Relaxed structures: P-31m SrSb2O6(10-12) on I4/mmm BaO2(001)

1 cell of SrSb2O6(10-12) on 4 of BaO2(001), with [1-210] along [110]; the film is strained by +1.4% and +1.1% in the plane and −1.0% along its normal. The learned potential PET-MAD placed the film on the substrate, for up to three pairs of terminations. DFT then relaxed up to 6 Å on each side of the interface, with the rest of the substrate held and the rest of the film rigid, and the same atoms of each slab alone.

The interface (24 Ba, 96 O, 16 Sb and 8 Sr atoms), relaxed in r2SCAN+rVV10:
144
Lattice="3.7904 3.7904 0 -7.5807 7.5807 0 0 0 51.2" pbc="T T F"
O -0.004 3.781 6.622
O -3.794 7.572 6.622
O -0.004 7.572 6.622
O -3.794 11.362 6.622
Ba -1.901 5.672 7.381
Ba 1.89 5.672 7.381
Ba -5.691 9.462 7.381
Ba -1.901 9.462 7.381
O -0.006 3.783 8.116
O 3.784 3.783 8.116
O -3.797 7.573 8.116
O -0.006 7.573 8.116
O 1.892 1.896 10.019
O -1.898 5.687 10.019
O 1.892 5.687 10.019
O -1.898 9.477 10.019
Ba -0.003 3.784 10.761
Ba -3.794 7.574 10.761
Ba -0.003 7.574 10.761
Ba -3.794 11.365 10.761
O -1.895 1.895 11.498
O 1.895 1.895 11.498
O -5.685 5.686 11.498
O -1.895 5.686 11.498
O 0 0 13.414
O -3.79 3.79 13.414
O 0 3.79 13.414
O -3.79 7.581 13.414
Ba -1.895 1.895 14.159
Ba 1.895 1.895 14.159
Ba -5.685 5.686 14.159
Ba -1.895 5.686 14.159
O 0 0 14.904
O -3.79 3.79 14.904
O 0 3.79 14.904
O -3.79 7.581 14.904
O -1.895 1.895 16.821
O 1.895 1.895 16.821
O -5.686 5.686 16.821
O -1.895 5.686 16.821
Ba 0 0 17.566
Ba -3.79 3.79 17.566
Ba 0 3.79 17.566
Ba -3.79 7.581 17.566
O -1.895 1.895 18.311
O 1.895 1.895 18.311
O -5.685 5.686 18.311
O -1.895 5.686 18.311
O 0 0 20.227
O -3.79 3.79 20.227
O 0 3.79 20.227
O -3.79 7.581 20.227
Ba -1.886 9.461 20.945
Ba 1.897 1.908 20.968
Ba -1.891 5.675 20.993
Ba 1.878 5.697 20.963
O 0.006 0.026 21.696
O 0.009 3.77 21.716
O -3.808 7.589 21.706
O -0.007 7.58 21.714
O -1.926 5.699 23.527
O -5.618 9.5 23.559
O -1.923 9.466 23.786
O 1.66 5.808 23.924
Ba -7.479 7.564 24.251
Ba -3.78 7.557 24.338
Ba -0.046 3.797 24.499
Ba -3.887 3.902 24.52
O -1.962 5.694 25.005
O -5.574 9.495 25.046
O -1.476 1.669 25.201
O -2.003 9.547 25.272
O 0.272 6.242 26.703
O -0.256 0.562 27.116
Sb 1.791 5.024 27.195
O 0.657 3.568 27.439
O -3.234 5.064 27.525
Sr -2.789 10.002 27.697
O -1.951 7.649 28.052
Sb -0.024 7.174 28.408
O -2.06 2.41 28.78
O -4.64 7.133 28.873
Sb -2.858 6.203 29.087
O -0.957 5.73 29.431
Sr 0.005 3.342 29.83
O -4.106 9.773 29.779
O -3.535 4.544 30
O 0.91 0.97 30.342
Sb -4.753 8.078 30.635
O -2.965 7.224 30.806
O 2.001 4.17 31.209
Sb -3.786 10.899 31.399
O -5.656 6.61 31.658
O -1.217 3.094 32.068
Sr -0.934 8.044 32.158
O -4.438 9.198 32.247
O -0.012 5.696 32.637
Sb 1.91 5.195 32.92
O -0.086 0.532 33.114
O -2.717 5.111 33.487
Sb -0.92 4.24 33.679
O 1.001 3.74 33.962
O -2.152 7.817 34.352
Sr -5.656 8.975 34.444
O -1.579 2.549 34.533
O -4.733 6.627 34.922
Sb -2.812 6.126 35.206
O -1.017 5.254 35.399
O -3.648 9.832 35.772
Sb -1.852 8.962 35.964
O -3.721 4.671 36.248
O 0.707 1.168 36.637
Sr 0.994 6.116 36.729
O -2.51 7.27 36.818
O 1.916 3.767 37.207
Sb -3.743 10.848 37.491
O -5.738 6.185 37.684
O -0.789 3.183 38.058
Sb 1.008 2.312 38.25
O -4.652 9.392 38.533
O -0.224 5.889 38.923
Sr -3.728 7.047 39.014
O 0.35 0.621 39.103
O -2.814 4.682 39.503
Sb -0.888 4.19 39.764
O 0.908 3.333 39.959
O -1.718 7.862 40.429
Sb 0.076 7.018 40.555
O -1.782 2.761 40.86
Sr 2.97 4.092 41.248
O -4.909 6.733 41.276
O -0.595 5.316 41.382
O -3.73 9.327 41.868
Sb -1.812 8.863 42.185
O -3.793 4.146 42.341
O 1.146 1.23 42.433
Sb -4.66 7.885 42.924
O -2.712 7.378 43.207
O 1.785 4.165 43.294
Sr -1.744 4.921 43.447
O -5.261 6.206 43.766
Sb 1.104 2.553 43.885
O -0.593 2.993 44.502
O -5.022 9.017 44.562

The strained slab of P-31m SrSb2O6(10-12) alone (48 O, 16 Sb and 8 Sr atoms), relaxed in r2SCAN+rVV10:
72
Lattice="3.7904 3.7904 0 -7.5807 7.5807 0 0 0 32" pbc="T T F"
O 0.34 6.113 7.037
O -0.324 0.742 7.095
Sb 1.776 4.975 7.714
O -3.208 5.114 7.841
Sr -2.936 10.184 8.126
O 1.071 3.377 8.296
O -1.963 7.727 8.391
Sb -0.019 7.229 8.684
O -2.048 2.497 9.176
O -4.674 7.17 9.254
Sb -2.865 6.248 9.416
O -0.954 5.788 9.732
O -4.087 9.792 10.206
O -3.552 4.587 10.323
Sr -0.077 3.436 10.36
O 0.896 0.975 10.734
Sb -4.756 8.09 11.035
O -2.966 7.245 11.168
O 2 4.199 11.631
Sb -3.789 10.916 11.823
O -5.655 6.64 12.088
O -1.261 3.12 12.501
Sr -0.948 8.062 12.574
O -4.451 9.216 12.663
O -0.025 5.714 13.052
Sb 1.896 5.213 13.336
O -0.099 0.55 13.529
O -2.73 5.129 13.903
Sb -0.934 4.258 14.095
O 0.987 3.758 14.378
O -2.166 7.835 14.768
O -1.592 2.567 14.948
Sr -5.67 8.993 14.86
O -4.747 6.645 15.338
Sb -2.825 6.144 15.621
O -1.03 5.272 15.815
O -3.662 9.85 16.188
Sb -1.865 8.98 16.38
O -3.735 4.689 16.663
O 0.693 1.186 17.053
Sr 0.98 6.134 17.145
O -2.523 7.288 17.234
O 1.903 3.785 17.623
Sb -3.756 10.866 17.907
O -5.752 6.203 18.1
O -0.802 3.2 18.473
Sb 0.994 2.33 18.666
O -4.666 9.41 18.949
O -0.238 5.907 19.338
Sr -3.741 7.065 19.43
O 0.336 0.639 19.519
O -2.828 4.7 19.919
Sb -0.902 4.208 20.18
O 0.895 3.351 20.375
O -1.731 7.88 20.845
Sb 0.063 7.036 20.97
O -1.796 2.779 21.276
Sr 2.956 4.11 21.663
O -4.923 6.751 21.692
O -0.609 5.334 21.798
O -3.744 9.345 22.284
Sb -1.825 8.881 22.6
O 1.133 1.248 22.849
O -3.807 4.164 22.757
Sb -4.673 7.903 23.34
O -2.726 7.396 23.623
O 1.771 4.183 23.71
Sr -1.757 4.939 23.863
O -5.275 6.224 24.182
Sb 1.09 2.571 24.301
O -0.606 3.011 24.918
O -5.036 9.035 24.978
